Relaxed structures from a DFT study of the gas-phase reaction CH3CH2OH + cyclo[OSiH2OSiH2OSiH2OSiH2] → CH3CH2OSiH2OSiH2OSiH2OSiH2OH; second reactant: a molecular model of a siloxane ring of four Si, surface modeled: silica

They can include metastable forms and fragments. Learned potentials proposed many of the starting structures.

A free molecule (2 C, 14 H, 5 O and 4 Si atoms, singlet), relaxed in ωB97X-D3(BJ):
25
pbc="F F F"
C -0.537 2.249 1.447
H -1.259 1.428 1.577
H -1.049 3.086 0.949
H -0.211 2.584 2.444
C 0.659 1.791 0.636
H 1.175 0.957 1.14
H 1.387 2.613 0.511
O 0.22 1.356 -0.66
Si 1.281 0.837 -1.81
H 0.47 0.631 -3.026
H 2.342 1.855 -1.996
O 2.019 -0.545 -1.361
Si 1.863 -1.942 -0.532
H 1.195 -2.956 -1.381
H 3.22 -2.377 -0.139
O 0.993 -1.689 0.822
Si -0.427 -1.82 1.619
H -0.371 -0.888 2.768
H -0.598 -3.22 2.072
O -1.683 -1.413 0.673
Si -2.14 -1.027 -0.854
H -1.026 -1.437 -1.752
H -3.385 -1.758 -1.165
O -2.466 0.563 -1.024
H -1.674 1.122 -0.958

The reactants' complex (2 C, 14 H, 5 O and 4 Si atoms, singlet), relaxed in ωB97X-D3(BJ):
25
pbc="F F F"
C 1.665 2.641 -0.311
H 2.169 3.432 0.268
H 0.67 3.006 -0.61
H 2.257 2.465 -1.224
C 1.543 1.373 0.517
H 2.537 1.011 0.838
H 0.952 1.555 1.426
O 0.851 0.335 -0.182
H 1.325 0.146 -1.001
O -0.311 -2.482 0.788
Si -0.286 -1.476 2.074
H -0.803 -2.24 3.23
H 1.095 -1.011 2.339
O -1.267 -0.192 1.855
Si -2.109 0.658 0.75
H -1.443 1.96 0.513
H -3.47 0.87 1.29
O -2.272 -0.158 -0.653
Si -1.501 -0.545 -2.034
H -0.815 0.644 -2.594
H -2.519 -1.052 -2.981
O -0.391 -1.72 -1.804
Si 0.309 -2.698 -0.702
H 1.767 -2.422 -0.698
H 0.046 -4.1 -1.093
